Relaxed surfaces of Na2CaTaAs3 (Pnma)

Miller indices refer to the conventional cell with roughly a = 12.6 Å, b = 4.2 Å, c = 13.6 Å. A slab's termination, or an adsorbate's site, needn't be the most stable one. Unless it was free, the lattice is the bulk crystal's, which may come from another functional.

A (100) slab (12 As, 4 Ca, 8 Na and 4 Ta atoms), relaxed in r2SCAN:
28
Lattice="4.2679 0 0 0 13.4936 0 0 0 27.2748" pbc="T T F"
Na 1.067 10.543 7.472
As 3.201 8.312 7.671
Ca 1.067 6.678 8.832
As 3.201 11.84 9.232
Ta 3.201 9.516 9.775
Na 3.201 1.301 10.006
As 3.201 4.708 10.132
As 1.067 8.751 11.012
Na 1.067 12.068 11.322
Ta 1.067 3.999 11.374
As 1.067 1.665 11.986
Ca 3.201 6.91 12.499
As 1.067 5.159 13.494
Na 3.201 3.009 13.579
Na 1.067 9.756 13.696
As 3.201 11.906 13.781
Ca 1.067 0.163 14.776
As 3.201 8.411 15.289
Ta 3.201 10.746 15.901
Na 3.201 5.321 15.953
As 3.201 2.004 16.262
As 1.067 11.455 17.143
Na 1.067 8.048 17.269
Ta 1.067 2.769 17.5
As 1.067 5.093 18.043
Ca 3.201 13.424 18.442
As 1.067 1.565 19.604
Na 3.201 3.797 19.803

A (210) slab (36 As, 12 Ca, 24 Na and 12 Ta atoms), relaxed in r2SCAN:
84
Lattice="13.4936 0 0 0 14.8666 0 0 0 27.2025" pbc="T T F"
Na 9.799 2.064 7.542
Na 10.442 9.497 7.542
Ta 10.826 5.171 8.002
Ta 9.414 12.604 8.002
As 8.538 4.548 8.23
As 11.703 11.982 8.23
As 12.203 3.354 8.639
As 8.038 10.787 8.639
Na 12.092 0.012 9.075
As 11.568 7.316 9.062
Na 8.149 7.445 9.075
As 8.672 14.749 9.062
Ca 6.933 2.262 10.101
Ca 13.308 9.695 10.101
Ca 0.295 5.332 10.39
Ca 6.451 12.765 10.39
Na 9.855 4.265 10.989
As 5.198 4.356 10.994
Na 10.385 11.698 10.989
As 1.549 11.79 10.994
As 4.89 0.403 11.219
As 1.857 7.837 11.219
Na 1.503 0.033 11.527
Ta 10.739 7.337 11.497
Na 5.243 7.466 11.527
Ta 9.502 14.77 11.497
As 1.626 2.979 11.689
As 5.121 10.413 11.689
As 8.408 6.833 11.852
As 11.833 14.266 11.852
Ta 3.996 2.546 12.066
Ta 2.75 9.979 12.066
As 8.841 2.089 12.601
Na 12.159 2.338 12.564
As 11.399 9.523 12.601
Na 8.081 9.771 12.564
Na 2.97 5.551 12.67
As 11.929 5.58 12.65
Na 3.777 12.984 12.67
As 8.311 13.013 12.65
Ca 6.92 4.582 13.416
Ca 13.321 12.015 13.416
Ca 6.574 0.319 13.787
Ca 0.173 7.753 13.787
Na 9.717 6.783 14.533
Na 10.524 14.217 14.533
Na 1.334 2.563 14.638
As 4.652 2.812 14.601
As 5.183 6.754 14.552
Na 5.412 9.996 14.638
As 2.094 10.245 14.601
As 1.564 14.187 14.552
Ta 9.497 2.355 15.136
Ta 10.743 9.788 15.136
As 1.661 5.501 15.351
As 5.086 12.934 15.351
As 11.868 1.922 15.514
As 8.372 9.355 15.514
Na 11.99 4.868 15.675
Ta 3.992 4.998 15.705
Na 8.25 12.301 15.675
Ta 2.755 12.431 15.705
As 8.604 4.498 15.984
As 11.637 11.931 15.984
As 8.296 0.545 16.208
Na 3.638 0.636 16.213
As 11.944 7.978 16.208
Na 3.108 8.069 16.213
Ca 7.042 7.003 16.812
Ca 13.198 14.436 16.812
Ca 6.561 2.639 17.101
Ca 0.186 10.072 17.101
Na 1.402 4.889 18.128
As 4.821 5.019 18.14
Na 5.345 12.322 18.128
As 1.926 12.452 18.14
As 1.291 1.547 18.563
As 5.456 8.981 18.563
As 4.956 0.352 18.973
As 1.791 7.786 18.973
Ta 4.08 7.163 19.201
Ta 2.667 14.596 19.201
Na 3.695 2.837 19.661
Na 3.052 10.271 19.661
